Relaxed structures from a DFT study of Hg on Zn's site at the prismatic stacking fault on (11-20) in ZnO (P63mc)

They can include metastable forms and reference structures, such as a clean host or a free molecule. Learned potentials proposed many of the starting structures, and made any amorphous part.

A guest at one site (HgO120Zn119), relaxed in r2SCAN:
240
Lattice="10.4233 0 0 0 11.2085 0 -2.6058 0 24.4823" pbc="T T T"
Zn -0.004 0.931 0.689
O 3.232 0.931 0.682
Zn 5.209 0.931 0.692
O 8.443 0.932 0.69
O 0.625 4.67 0.694
Zn 2.603 4.671 0.692
O 5.837 4.671 0.697
Zn 7.815 4.671 0.695
Zn -0.003 6.537 0.692
O 3.231 6.537 0.69
Zn 5.209 6.537 0.694
O 8.443 6.537 0.693
O 0.625 10.274 0.692
Zn 2.603 10.273 0.689
O 5.837 10.273 0.693
Zn 7.815 10.274 0.692
O 0.624 1.867 2.304
Zn 2.601 1.868 2.292
O 5.838 1.867 2.305
Zn 7.815 1.868 2.305
Zn -0.003 3.734 2.309
O 3.231 3.734 2.307
Zn 5.209 3.733 2.311
O 8.443 3.735 2.31
O 0.626 7.469 2.31
Zn 2.603 7.469 2.307
O 5.838 7.469 2.312
Zn 7.815 7.47 2.31
Zn -0.002 9.336 2.306
O 3.232 9.334 2.301
Zn 5.209 9.335 2.307
O 8.444 9.337 2.307
Zn -0.004 0.925 3.915
O 3.234 0.924 3.898
Zn 5.211 0.925 3.915
O 8.443 0.929 3.918
O 0.625 4.665 3.927
Zn 2.603 4.669 3.923
O 5.837 4.665 3.928
Zn 7.814 4.669 3.927
Zn -0.002 6.532 3.926
O 3.232 6.533 3.922
Zn 5.21 6.532 3.926
O 8.444 6.535 3.926
O 0.626 10.268 3.923
Zn 2.604 10.267 3.918
O 5.838 10.267 3.924
Zn 7.816 10.27 3.924
O 0.623 1.862 5.532
Zn 2.599 1.868 5.498
O 5.841 1.861 5.528
Zn 7.816 1.867 5.531
Zn -0.004 3.729 5.543
O 3.231 3.731 5.539
Zn 5.21 3.726 5.543
O 8.442 3.735 5.545
O 0.626 7.461 5.546
Zn 2.604 7.466 5.54
O 5.839 7.461 5.545
Zn 7.817 7.47 5.543
Zn -0.001 9.329 5.539
O 3.234 9.329 5.529
Zn 5.211 9.328 5.54
O 8.444 9.337 5.54
Zn -0.004 0.91 7.138
O 3.237 0.922 7.094
Zn 5.211 0.913 7.134
O 8.447 0.932 7.144
Zn 2.609 10.266 7.147
O 0.628 4.654 7.161
Zn 2.603 4.669 7.153
O 5.835 4.651 7.164
Zn 7.81 4.674 7.157
Zn -0.004 6.52 7.157
O 3.236 6.527 7.151
Zn 5.211 6.518 7.155
O 8.445 6.536 7.158
O 0.632 10.259 7.153
O 5.839 10.257 7.158
Zn 7.815 10.275 7.155
Zn 2.597 1.878 8.68
O 5.858 1.862 8.738
O 3.241 9.312 8.745
O 0.629 1.856 8.756
Zn 7.833 1.88 8.761
Zn 0.006 3.728 8.791
O 3.236 3.733 8.78
Zn 5.216 3.721 8.795
O 8.454 3.748 8.777
O 0.639 7.449 8.775
O 5.851 7.447 8.771
Zn 2.616 7.453 8.779
Zn 7.827 7.471 8.785
Zn 0.021 9.321 8.782
Zn 5.212 9.315 8.783
O 8.47 9.331 8.756
O 3.339 0.858 10.152
Zn 5.337 0.906 10.324
Zn -0.012 0.967 10.349
O 8.436 0.979 10.36
O 0.658 4.602 10.389
Zn 2.625 4.636 10.383
O 5.868 4.601 10.391
Zn 7.84 4.632 10.382
Zn 0.023 6.569 10.381
O 3.269 6.579 10.38
Zn 5.242 6.569 10.378
O 8.476 6.595 10.385
O 0.646 10.22 10.378
Zn 2.61 10.151 10.385
O 5.917 10.178 10.366
Zn 7.883 10.209 10.371
Hg 2.827 1.352 12.127
O 0.492 1.03 12.233
O 5.859 0.981 12.242
O 0.67 6.599 12.246
Zn 2.643 6.601 12.25
O 5.871 6.601 12.25
O 3.333 10.011 12.161
Zn 5.259 10.191 12.232
O 8.475 10.208 12.247
Zn 7.856 0.959 12.254
Zn 0.028 4.639 12.261
O 3.261 4.604 12.262
Zn 5.235 4.643 12.264
O 8.481 4.615 12.251
Zn 7.843 6.576 12.257
Zn 0.033 10.275 12.265
Zn 0.019 7.493 13.836
Zn 5.214 7.489 13.846
Zn 2.625 9.349 13.807
Zn 7.835 9.331 13.847
Zn -0.022 1.899 13.862
Zn 5.295 1.886 13.874
O 8.414 1.867 13.871
Zn 7.831 3.747 13.851
O 0.63 3.765 13.878
Zn 2.597 3.845 13.917
O 5.856 3.769 13.869
O 3.242 7.456 13.872
O 8.465 7.463 13.856
O 5.865 9.348 13.869
O 0.647 9.361 13.854
O 3.298 1.997 14.068
Zn 2.58 0.916 15.539
O 5.849 0.936 15.498
Zn 7.824 0.92 15.494
O 0.613 0.954 15.478
Zn -0.01 4.703 15.496
O 3.242 4.721 15.536
Zn 5.216 4.698 15.49
O 8.441 4.674 15.484
Zn 7.819 6.543 15.477
O 0.621 6.565 15.477
Zn 2.596 6.576 15.502
O 5.845 6.561 15.476
Zn 0.004 10.288 15.47
O 3.228 10.274 15.456
Zn 5.207 10.284 15.471
O 8.453 10.266 15.475
Zn -0.004 1.884 17.102
O 3.229 1.876 17.13
Zn 5.205 1.877 17.102
O 8.444 1.873 17.1
O 0.627 3.75 17.097
Zn 2.605 3.742 17.117
O 5.836 3.743 17.097
Zn 7.813 3.739 17.097
Zn -0.004 7.493 17.096
O 3.237 7.496 17.113
Zn 5.214 7.485 17.094
O 8.443 7.479 17.094
Zn 7.813 9.345 17.092
O 0.629 9.358 17.09
Zn 2.607 9.357 17.089
O 5.836 9.354 17.092
O 0.622 0.942 18.714
Zn 2.599 0.939 18.739
O 5.837 0.941 18.717
Zn 7.813 0.938 18.715
O -1.98 4.676 18.712
Zn -0.003 4.682 18.715
O 3.232 4.682 18.729
Zn 5.209 4.679 18.715
O 0.626 6.549 18.708
Zn 2.604 6.548 18.717
O 5.838 6.545 18.71
Zn 7.815 6.543 18.71
O -1.982 10.28 18.709
Zn -0.004 10.284 18.708
O 3.231 10.284 18.712
Zn 5.209 10.283 18.711
O -1.982 1.874 20.33
Zn -0.006 1.877 20.33
O 3.233 1.878 20.344
Zn 5.21 1.876 20.332
O 0.625 3.743 20.329
Zn 2.602 3.743 20.339
O 5.838 3.742 20.33
Zn 7.815 3.742 20.328
O -1.98 7.477 20.327
Zn -0.003 7.479 20.327
O 3.232 7.48 20.334
Zn 5.209 7.478 20.327
O 0.625 9.346 20.323
Zn 2.603 9.345 20.326
O 5.837 9.345 20.326
Zn 7.814 9.344 20.325
O 0.625 0.936 21.941
O 5.837 0.935 21.945
Zn 7.814 0.935 21.943
O -1.981 4.675 21.945
Zn -0.003 4.676 21.945
Zn 5.209 4.675 21.946
O 0.625 6.542 21.941
Zn 2.603 6.543 21.947
O 5.838 6.542 21.943
Zn 7.815 6.542 21.942
O -1.981 10.277 21.942
Zn -0.003 10.277 21.94
O 3.231 10.278 21.944
Zn 5.209 10.277 21.943
Zn 2.602 0.935 21.952
O 3.232 4.677 21.953
O -1.981 1.871 23.558
Zn -0.004 1.871 23.555
O 3.232 1.872 23.564
Zn 5.209 1.871 23.56
O 0.625 3.737 23.559
Zn 2.603 3.737 23.564
O 5.837 3.737 23.561
Zn 7.814 3.738 23.559
O -1.98 7.474 23.56
Zn -0.003 7.474 23.559
O 3.232 7.475 23.563
Zn 5.209 7.474 23.56
O 0.626 9.34 23.554
Zn 2.603 9.341 23.559
O 5.837 9.341 23.558
Zn 7.814 9.341 23.557

A guest at one site (HgO120Zn119), relaxed in r2SCAN:
240
Lattice="10.4233 0 0 0 11.2085 0 -2.6058 0 24.4823" pbc="T T T"
Zn 0.001 0.937 0.694
O 3.235 0.936 0.693
Zn 5.212 0.935 0.699
O 8.447 0.936 0.697
O 0.629 4.675 0.694
Zn 2.606 4.675 0.692
O 5.843 4.676 0.703
Zn 7.819 4.675 0.696
Zn 0.001 6.541 0.691
O 3.236 6.54 0.689
Zn 5.213 6.541 0.696
O 8.447 6.541 0.694
O 0.629 10.279 0.691
Zn 2.606 10.279 0.689
O 5.842 10.279 0.695
Zn 7.819 10.279 0.692
O 0.629 1.873 2.31
Zn 2.606 1.873 2.307
O 5.841 1.872 2.312
Zn 7.819 1.873 2.311
Zn 0 3.739 2.308
O 3.235 3.738 2.305
Zn 5.212 3.738 2.314
O 8.447 3.739 2.311
O 0.629 7.478 2.305
Zn 2.606 7.48 2.301
O 5.842 7.478 2.309
Zn 7.818 7.478 2.307
Zn 0 9.344 2.306
O 3.236 9.345 2.303
Zn 5.213 9.344 2.309
O 8.447 9.345 2.309
Zn 0.001 0.938 3.925
O 3.235 0.94 3.922
Zn 5.213 0.937 3.927
O 8.447 0.939 3.927
O 0.629 4.677 3.922
Zn 2.605 4.68 3.914
O 5.842 4.677 3.924
Zn 7.819 4.679 3.923
Zn 0 6.543 3.92
O 3.236 6.544 3.914
Zn 5.213 6.542 3.923
O 8.447 6.545 3.924
O 0.629 10.28 3.921
Zn 2.606 10.283 3.914
O 5.842 10.28 3.922
Zn 7.818 10.282 3.922
O 0.629 1.872 5.542
Zn 2.607 1.88 5.535
O 5.843 1.871 5.542
Zn 7.819 1.878 5.542
Zn 0 3.738 5.536
O 3.237 3.743 5.524
Zn 5.214 3.737 5.536
O 8.448 3.744 5.538
O 0.629 7.477 5.536
Zn 2.606 7.486 5.524
O 5.841 7.478 5.538
Zn 7.818 7.483 5.538
Zn 0.001 9.344 5.536
Zn 5.213 9.343 5.538
O 8.447 9.349 5.54
O 3.235 9.351 5.529
Zn 2.606 4.685 7.128
Zn 7.817 4.684 7.147
Zn -0.004 6.53 7.142
O 3.24 6.546 7.131
Zn 5.216 6.531 7.148
O 0.63 10.281 7.149
Zn 2.605 10.308 7.129
O 5.845 10.28 7.148
Zn 7.818 10.297 7.147
Zn 0 0.937 7.156
Zn 5.213 0.935 7.155
O 3.238 0.959 7.153
O 8.449 0.953 7.16
O 0.631 4.668 7.152
O 5.843 4.666 7.15
O 8.446 6.549 7.152
O 3.247 3.748 8.74
O 0.637 7.478 8.749
Zn 2.61 7.511 8.728
O 3.254 9.366 8.729
O 0.644 1.863 8.777
Zn 2.621 1.879 8.792
O 5.852 1.865 8.775
Zn 7.829 1.882 8.792
Zn 0.014 3.73 8.778
Zn 5.224 3.733 8.779
O 8.464 3.748 8.76
O 5.856 7.472 8.757
Zn 7.829 7.49 8.777
Zn 0.006 9.344 8.77
Zn 5.228 9.337 8.769
O 8.457 9.357 8.758
O 5.889 4.65 10.344
Zn 2.63 4.701 10.296
Zn 7.851 4.671 10.34
O 3.256 6.669 10.337
Zn 2.635 10.205 10.346
Zn 0.036 0.96 10.374
O 3.267 0.966 10.37
Zn 5.237 0.957 10.366
O 8.49 0.988 10.375
O 0.661 4.631 10.367
Zn 0.046 6.603 10.363
Zn 5.224 6.596 10.363
O 8.5 6.624 10.373
O 0.664 10.206 10.374
O 5.88 10.207 10.369
Zn 7.848 10.235 10.366
O 3.376 4.699 12.096
Zn 2.633 0.885 12.236
O 5.883 0.976 12.227
Zn 7.846 0.95 12.239
Zn 5.33 4.647 12.236
O 8.419 4.629 12.227
Zn -0.031 4.663 12.213
O 0.675 6.599 12.238
Zn 2.653 6.614 12.218
O 5.882 6.634 12.228
Zn 7.847 6.603 12.239
O 3.273 10.129 12.206
Zn 0.031 10.217 12.244
Zn 5.241 10.224 12.24
O 8.486 10.198 12.236
O 0.666 0.977 12.25
Zn -0.039 1.821 13.841
Zn 5.286 1.849 13.847
Zn 7.854 3.726 13.848
Zn 0.024 7.473 13.84
Zn 5.22 7.483 13.838
Zn 2.627 9.322 13.842
Zn 7.829 9.332 13.839
O 3.339 1.605 13.862
O 8.409 1.832 13.858
O 0.347 3.744 13.86
Hg 2.583 3.712 13.86
O 5.849 3.743 13.863
O 3.243 7.445 13.86
O 8.472 7.466 13.852
O 0.648 9.345 13.854
O 5.853 9.354 13.854
O 0.629 0.933 15.473
Zn 2.604 0.867 15.515
O 5.853 0.927 15.5
Zn 7.82 0.907 15.497
Zn -0.055 4.705 15.524
Zn 5.276 4.692 15.503
O 8.395 4.673 15.496
O 0.63 6.548 15.479
Zn 2.608 6.574 15.51
O 5.853 6.573 15.469
Zn 7.821 6.553 15.474
O 3.239 10.214 15.49
Zn 0.004 10.269 15.474
Zn 5.212 10.275 15.479
O 8.454 10.254 15.471
O 3.323 4.77 15.686
Zn 0.009 1.869 17.091
O 3.226 1.858 17.1
Zn 5.207 1.867 17.099
O 8.457 1.859 17.097
O 0.627 3.742 17.099
O 5.85 3.725 17.119
Zn 7.82 3.722 17.117
Zn 0.005 7.479 17.102
O 3.24 7.489 17.133
Zn 5.213 7.478 17.096
O 8.453 7.471 17.097
O 0.626 9.347 17.098
Zn 2.603 9.339 17.125
O 5.847 9.344 17.097
Zn 7.822 9.337 17.095
Zn 2.605 3.727 17.166
O 0.631 0.938 18.713
Zn 2.607 0.935 18.73
O 5.84 0.935 18.719
Zn 7.816 0.933 18.714
O -1.971 4.669 18.722
Zn 0.005 4.672 18.726
Zn 5.211 4.67 18.723
O 0.633 6.538 18.714
Zn 2.613 6.532 18.729
O 5.843 6.537 18.711
Zn 7.82 6.535 18.71
O -1.977 10.275 18.711
Zn -0.001 10.281 18.715
O 3.239 10.282 18.728
Zn 5.217 10.276 18.713
O 3.237 4.669 18.773
O -1.978 1.868 20.33
Zn -0.002 1.867 20.331
O 3.237 1.867 20.343
Zn 5.215 1.87 20.334
O 0.627 3.733 20.339
O 5.844 3.736 20.34
Zn 7.82 3.736 20.336
O -1.975 7.473 20.326
Zn 0.002 7.475 20.328
O 3.238 7.477 20.342
Zn 5.215 7.472 20.327
O 0.63 9.342 20.327
Zn 2.608 9.34 20.337
O 5.843 9.34 20.33
Zn 7.819 9.339 20.327
Zn 2.603 3.73 20.371
O 0.629 0.933 21.946
O 5.842 0.933 21.95
Zn 7.818 0.933 21.946
O -1.976 4.674 21.95
O 0.63 6.539 21.944
O 5.843 6.54 21.946
Zn 7.819 6.541 21.943
O -1.976 10.276 21.943
Zn 0.001 10.275 21.943
Zn 5.214 10.275 21.944
Zn 2.607 0.931 21.955
Zn -0.001 4.674 21.951
O 3.238 4.676 21.971
Zn 5.215 4.674 21.952
Zn 2.608 6.54 21.953
O 3.237 10.276 21.951
O -1.976 1.87 23.561
Zn 0 1.87 23.56
O 3.236 1.87 23.567
Zn 5.213 1.87 23.563
O 0.629 3.736 23.563
Zn 2.606 3.735 23.577
O 5.842 3.736 23.566
Zn 7.818 3.737 23.563
O -1.976 7.476 23.558
Zn 0.001 7.476 23.558
O 3.237 7.477 23.567
Zn 5.213 7.476 23.56
O 0.63 9.342 23.558
Zn 2.607 9.342 23.565
O 5.842 9.342 23.561
Zn 7.819 9.342 23.559

A guest at one site (HgO120Zn119), relaxed in r2SCAN:
240
Lattice="10.4233 0 0 0 11.2085 0 -2.6058 0 24.4823" pbc="T T T"
Zn 0 0.934 0.698
O 3.234 0.934 0.697
Zn 5.211 0.933 0.711
O 8.447 0.934 0.701
O 0.629 4.673 0.696
Zn 2.606 4.673 0.695
O 5.841 4.674 0.703
Zn 7.818 4.673 0.697
Zn 0 6.539 0.694
O 3.235 6.539 0.693
Zn 5.212 6.539 0.7
O 8.447 6.539 0.696
O 0.628 10.276 0.695
Zn 2.605 10.276 0.694
O 5.84 10.276 0.701
Zn 7.818 10.277 0.698
O 0.628 1.871 2.312
Zn 2.605 1.871 2.31
O 5.842 1.871 2.32
Zn 7.818 1.871 2.314
Zn 0 3.737 2.31
O 3.235 3.737 2.309
Zn 5.212 3.736 2.316
O 8.447 3.737 2.312
O 0.629 7.474 2.31
Zn 2.606 7.475 2.308
O 5.841 7.474 2.314
Zn 7.818 7.475 2.311
Zn 0 9.341 2.311
O 3.235 9.34 2.308
Zn 5.212 9.339 2.315
O 8.447 9.341 2.313
Zn 0 0.932 3.925
O 3.235 0.934 3.921
Zn 5.212 0.931 3.931
O 8.447 0.934 3.928
O 0.629 4.671 3.926
Zn 2.606 4.674 3.923
O 5.841 4.671 3.93
Zn 7.818 4.673 3.927
Zn 0 6.538 3.924
O 3.235 6.539 3.921
Zn 5.212 6.537 3.927
O 8.447 6.54 3.926
O 0.629 10.275 3.926
Zn 2.606 10.277 3.923
O 5.841 10.274 3.929
Zn 7.818 10.277 3.927
O 0.629 1.867 5.54
Zn 2.606 1.874 5.532
O 5.843 1.867 5.544
Zn 7.819 1.873 5.542
Zn 0.001 3.733 5.541
O 3.236 3.739 5.537
Zn 5.213 3.732 5.543
O 8.447 3.739 5.543
O 0.629 7.471 5.54
Zn 2.606 7.477 5.534
O 5.842 7.47 5.543
Zn 7.819 7.477 5.541
Zn 0.001 9.337 5.542
O 3.236 9.342 5.537
Zn 5.213 9.336 5.543
O 8.447 9.343 5.543
O 3.239 0.941 7.142
Zn 2.606 4.68 7.146
Zn -0.001 6.526 7.149
O 3.238 6.541 7.145
Zn 2.606 10.288 7.145
Zn 0 0.925 7.15
Zn 5.213 0.923 7.152
O 8.449 0.942 7.156
O 0.631 4.663 7.157
O 5.843 4.661 7.159
Zn 7.818 4.68 7.155
Zn 5.213 6.524 7.151
O 8.449 6.543 7.155
O 0.631 10.27 7.156
O 5.844 10.268 7.156
Zn 7.819 10.286 7.153
O 0.641 1.861 8.765
Zn 2.616 1.879 8.762
O 5.856 1.859 8.764
Zn 7.83 1.879 8.78
Zn 0.011 3.728 8.784
O 3.249 3.744 8.76
Zn 5.225 3.725 8.785
O 8.459 3.746 8.771
O 0.639 7.466 8.761
Zn 2.614 7.482 8.762
O 5.855 7.461 8.762
Zn 7.829 7.481 8.778
Zn 0.011 9.332 8.781
O 3.249 9.344 8.752
Zn 5.224 9.326 8.777
O 8.46 9.347 8.765
O 3.277 0.965 10.329
Zn 0.028 0.957 10.357
Zn 5.246 0.955 10.357
O 8.485 0.983 10.365
O 0.668 4.619 10.371
Zn 2.638 4.648 10.35
O 5.877 4.612 10.376
Zn 7.846 4.641 10.369
Zn 0.026 6.578 10.361
O 3.274 6.611 10.354
Zn 5.244 6.575 10.366
O 8.481 6.601 10.373
O 0.667 10.21 10.377
Zn 2.638 10.222 10.356
O 5.877 10.201 10.373
Zn 7.846 10.23 10.369
O 0.658 1 12.234
Zn 2.628 0.983 12.183
O 5.886 0.979 12.222
Zn 7.849 0.96 12.231
O 3.272 4.645 12.214
Zn 5.238 4.647 12.246
O 8.489 4.617 12.236
Zn 0.033 4.65 12.241
O 0.661 6.612 12.231
Zn 2.631 6.583 12.217
O 5.882 6.606 12.233
Zn 7.849 6.577 12.244
Zn 0.039 10.242 12.25
O 3.259 10.216 12.233
Zn 5.231 10.241 12.243
O 8.494 10.211 12.235
O 3.331 1.975 13.655
Zn -0.043 1.906 13.792
Zn 5.284 1.893 13.815
O 8.405 1.874 13.834
O 0.638 3.754 13.846
Zn 2.614 3.783 13.811
Zn 7.829 3.756 13.837
O 3.249 7.423 13.834
Zn 0.014 7.476 13.836
Zn 5.222 7.477 13.832
Zn 2.616 9.286 13.802
O 5.862 9.34 13.828
Zn 7.829 9.321 13.816
O 5.86 3.776 13.853
O 8.464 7.456 13.851
O 0.64 9.35 13.856
Hg 2.588 0.917 15.479
O 5.83 0.946 15.47
Zn 7.834 0.929 15.472
O 0.351 0.951 15.466
Zn 0.009 4.682 15.472
O 3.228 4.659 15.471
Zn 5.205 4.689 15.473
O 8.458 4.672 15.469
O 0.636 6.55 15.467
Zn 2.614 6.534 15.472
Zn 7.816 6.535 15.471
O 5.841 6.556 15.468
O 3.329 10.028 15.467
Zn -0.056 10.242 15.471
O 8.392 10.246 15.467
Zn 5.28 10.259 15.472
Zn -0.055 1.901 17.131
Zn 5.276 1.889 17.114
O 8.392 1.879 17.108
O 0.626 3.748 17.095
Zn 2.606 3.79 17.123
O 5.849 3.773 17.09
Zn 7.819 3.762 17.091
O 3.236 7.426 17.11
Zn 0.004 7.468 17.089
Zn 5.212 7.471 17.095
O 8.452 7.462 17.09
O 0.626 9.343 17.085
Zn 2.605 9.289 17.122
O 5.85 9.334 17.114
Zn 7.82 9.326 17.108
O 3.32 1.982 17.293
O 0.625 0.945 18.712
O 5.848 0.926 18.735
Zn 7.818 0.926 18.731
O -1.972 4.675 18.718
Zn 0.003 4.68 18.72
Zn 5.211 4.679 18.718
O 0.624 6.548 18.716
Zn 2.601 6.546 18.743
O 5.845 6.545 18.717
Zn 7.82 6.541 18.714
O -1.967 10.272 18.714
Zn 0.009 10.28 18.707
O 3.224 10.274 18.714
Zn 5.205 10.276 18.715
Zn 2.603 0.936 18.776
O 3.237 4.695 18.752
O -1.972 1.871 20.338
Zn 0.003 1.873 20.341
Zn 5.21 1.87 20.34
O 0.631 3.739 20.332
Zn 2.611 3.735 20.347
O 5.842 3.737 20.331
Zn 7.818 3.737 20.329
O -1.979 7.478 20.33
Zn -0.003 7.482 20.333
O 3.237 7.487 20.347
Zn 5.215 7.477 20.332
O 0.629 9.348 20.328
Zn 2.606 9.348 20.344
O 5.838 9.345 20.334
Zn 7.815 9.344 20.33
O 3.235 1.872 20.386
O -1.976 4.673 21.946
Zn 0.001 4.675 21.947
Zn 5.213 4.673 21.947
O 0.629 6.542 21.944
O 5.841 6.54 21.947
Zn 7.818 6.54 21.945
O -1.979 10.277 21.947
Zn -0.003 10.276 21.947
O 0.626 0.934 21.954
Zn 2.602 0.931 21.985
O 5.843 0.936 21.956
Zn 7.818 0.936 21.952
O 3.236 4.678 21.961
Zn 2.607 6.541 21.955
O 3.236 10.277 21.958
Zn 5.214 10.279 21.951
O -1.978 1.873 23.567
Zn -0.002 1.873 23.568
O 3.237 1.875 23.587
Zn 5.214 1.872 23.569
O 0.629 3.738 23.562
Zn 2.607 3.74 23.571
O 5.841 3.739 23.564
Zn 7.818 3.739 23.562
O -1.977 7.475 23.561
Zn 0 7.474 23.561
O 3.236 7.475 23.57
Zn 5.213 7.474 23.563
O 0.628 9.341 23.561
Zn 2.606 9.339 23.571
O 5.84 9.341 23.565
Zn 7.817 9.341 23.563

A guest at one site (HgO120Zn119), relaxed in r2SCAN:
240
Lattice="10.4233 0 0 0 11.2085 0 -2.6058 0 24.4823" pbc="T T T"
O 0.63 4.671 0.629
Zn 0.001 0.938 0.671
O 3.233 0.935 0.682
Zn 5.21 0.934 0.684
O 8.447 0.937 0.685
Zn 2.604 4.669 0.677
O 5.846 4.67 0.677
Zn 7.822 4.671 0.673
Zn 0.006 6.534 0.668
O 3.237 6.535 0.685
Zn 5.213 6.536 0.686
O 8.45 6.537 0.682
O 0.632 10.285 0.668
Zn 2.61 10.275 0.684
O 5.839 10.277 0.684
Zn 7.815 10.28 0.681
Zn -0.002 3.734 2.238
O 0.618 1.864 2.301
Zn 2.599 1.865 2.301
O 5.85 1.862 2.301
Zn 7.826 1.868 2.307
O 3.243 3.723 2.28
Zn 5.214 3.725 2.283
O 8.443 3.741 2.301
O 0.632 7.494 2.264
Zn 2.606 7.476 2.299
O 5.846 7.474 2.298
Zn 7.821 7.476 2.294
Zn -0.005 9.345 2.272
O 3.24 9.342 2.298
Zn 5.215 9.339 2.301
O 8.442 9.345 2.298
O 0.717 4.781 3.718
Zn -0.002 0.88 3.892
O 3.243 0.921 3.901
Zn 5.213 0.917 3.906
O 8.443 0.929 3.928
Zn 2.672 4.684 3.901
O 5.786 4.678 3.907
Zn 7.763 4.694 3.883
O 8.444 6.542 3.919
Zn 0 6.589 3.892
O 3.244 6.568 3.925
Zn 5.214 6.561 3.924
O 0.63 10.225 3.905
Zn 2.606 10.266 3.92
O 5.845 10.261 3.924
Zn 7.821 10.262 3.924
O 0.717 1.624 5.547
Zn 2.672 1.84 5.547
O 5.786 1.839 5.548
Zn 7.764 1.822 5.546
Hg -0.012 3.731 5.542
O 3.222 3.738 5.547
Zn 5.229 3.732 5.547
O 8.169 3.74 5.547
O 0.621 7.457 5.547
Zn 2.601 7.479 5.547
O 5.852 7.473 5.548
Zn 7.829 7.471 5.547
Zn 0.009 9.335 5.546
O 3.233 9.348 5.548
Zn 5.211 9.338 5.547
O 8.452 9.341 5.547
Zn -0.003 0.866 7.195
O 3.245 0.925 7.191
Zn 5.213 0.906 7.182
O 8.445 0.933 7.164
Zn 2.671 4.693 7.188
O 5.787 4.672 7.187
Zn 7.762 4.704 7.204
O 8.446 6.548 7.174
Zn 0 6.577 7.196
O 3.245 6.574 7.168
Zn 5.214 6.552 7.165
O 0.632 10.214 7.189
Zn 2.605 10.273 7.17
O 5.847 10.252 7.17
Zn 7.821 10.269 7.165
O 0.717 4.771 7.37
O 0.632 1.851 8.782
Zn 2.61 1.872 8.8
O 5.862 1.852 8.785
Zn 7.836 1.875 8.792
O 3.256 3.73 8.806
Zn 5.224 3.715 8.818
O 8.454 3.748 8.784
O 0.645 7.479 8.825
Zn 2.617 7.482 8.807
O 5.86 7.463 8.791
Zn 7.833 7.482 8.81
Zn 0.006 9.33 8.832
O 3.252 9.348 8.792
Zn 5.225 9.329 8.803
O 8.455 9.351 8.791
Zn 0.006 3.718 8.858
Zn 0.031 0.973 10.397
O 3.27 0.996 10.397
Zn 5.239 0.969 10.387
O 8.485 1 10.392
O 0.668 4.59 10.448
Zn 2.634 4.626 10.398
O 5.884 4.606 10.402
Zn 7.852 4.632 10.397
Zn 0.038 6.554 10.402
O 3.272 6.588 10.394
Zn 5.241 6.564 10.385
O 8.489 6.59 10.395
O 0.67 10.227 10.407
Zn 2.64 10.243 10.388
O 5.876 10.218 10.394
Zn 7.844 10.249 10.388
O 0.666 1.002 12.264
Zn 2.636 0.97 12.265
O 5.878 0.997 12.255
Zn 7.847 0.974 12.262
Zn 0.027 4.641 12.301
O 3.277 4.611 12.266
Zn 5.245 4.639 12.269
O 8.481 4.614 12.266
O 0.669 6.6 12.272
Zn 2.638 6.569 12.265
O 5.879 6.601 12.255
Zn 7.848 6.574 12.263
Zn 0.031 10.249 12.272
O 3.272 10.218 12.258
Zn 5.241 10.245 12.264
O 8.484 10.221 12.256
Zn 5.223 1.878 13.848
Zn 5.224 7.485 13.846
Zn 2.618 9.332 13.848
Zn 7.829 9.335 13.846
Zn 0.011 1.88 13.857
O 3.249 1.859 13.866
O 8.459 1.861 13.864
O 0.646 3.742 13.887
Zn 2.621 3.726 13.855
O 5.853 3.744 13.868
Zn 7.827 3.726 13.855
Zn 0.011 7.489 13.856
O 3.249 7.466 13.864
O 8.459 7.468 13.862
O 0.643 9.354 13.868
O 5.854 9.351 13.862
O 0.632 0.941 15.479
Zn 2.607 0.923 15.479
O 5.843 0.941 15.473
Zn 7.818 0.923 15.476
Zn 0.001 4.687 15.491
O 3.238 4.666 15.478
Zn 5.212 4.685 15.479
O 8.449 4.667 15.474
O 0.632 6.549 15.479
Zn 2.607 6.53 15.477
O 5.843 6.548 15.472
Zn 7.818 6.531 15.475
Zn 0.001 10.287 15.482
O 3.238 10.268 15.474
Zn 5.212 10.286 15.476
O 8.449 10.269 15.472
Zn 0.002 1.874 17.092
O 3.236 1.866 17.089
Zn 5.213 1.873 17.088
O 8.447 1.867 17.085
O 0.631 3.738 17.095
Zn 2.608 3.733 17.09
O 5.841 3.739 17.087
Zn 7.818 3.732 17.085
Zn 0.001 7.479 17.093
O 3.236 7.471 17.089
Zn 5.213 7.478 17.087
O 8.448 7.472 17.085
O 0.631 9.344 17.09
Zn 2.608 9.337 17.089
O 5.841 9.344 17.087
Zn 7.818 9.338 17.086
O 0.63 0.935 18.705
Zn 2.607 0.932 18.705
O 5.841 0.935 18.703
Zn 7.818 0.932 18.7
O -1.976 4.673 18.696
Zn 0.001 4.675 18.708
O 3.236 4.671 18.704
Zn 5.212 4.674 18.702
O 0.63 6.54 18.706
Zn 2.607 6.538 18.705
O 5.841 6.54 18.702
Zn 7.818 6.538 18.7
O -1.976 10.275 18.7
Zn 0.001 10.278 18.706
O 3.236 10.275 18.705
Zn 5.212 10.277 18.703
O -1.977 1.868 20.313
Zn 0.001 1.869 20.32
O 3.235 1.868 20.32
Zn 5.212 1.869 20.318
O 0.631 3.735 20.318
Zn 2.607 3.735 20.318
O 5.84 3.735 20.315
Zn 7.817 3.734 20.305
O -1.976 7.475 20.312
Zn 0.001 7.475 20.321
O 3.236 7.474 20.32
Zn 5.213 7.474 20.318
O 0.63 9.341 20.32
Zn 2.607 9.34 20.32
O 5.841 9.341 20.318
Zn 7.818 9.34 20.314
O 0.63 0.932 21.933
Zn 2.606 0.932 21.935
O 5.84 0.933 21.934
Zn 7.818 0.93 21.926
O -1.974 4.675 21.911
Zn 0.002 4.673 21.931
O 3.235 4.673 21.931
Zn 5.211 4.673 21.928
O 0.631 6.539 21.935
Zn 2.607 6.539 21.936
O 5.841 6.539 21.933
Zn 7.819 6.54 21.926
O -1.976 10.275 21.927
Zn 0.002 10.274 21.936
O 3.235 10.274 21.936
Zn 5.212 10.274 21.934
O -1.975 1.868 23.539
Zn 0.003 1.87 23.548
Zn 5.21 1.867 23.549
O 0.632 3.735 23.543
Zn 2.608 3.735 23.545
O 5.838 3.733 23.542
Zn 7.814 3.731 23.512
O -1.975 7.477 23.537
Zn 5.214 7.474 23.55
Zn 7.819 9.341 23.542
O 3.234 1.868 23.551
Zn 0.002 7.472 23.552
O 3.236 7.473 23.552
O 0.63 9.339 23.55
Zn 2.607 9.339 23.551
O 5.841 9.341 23.551
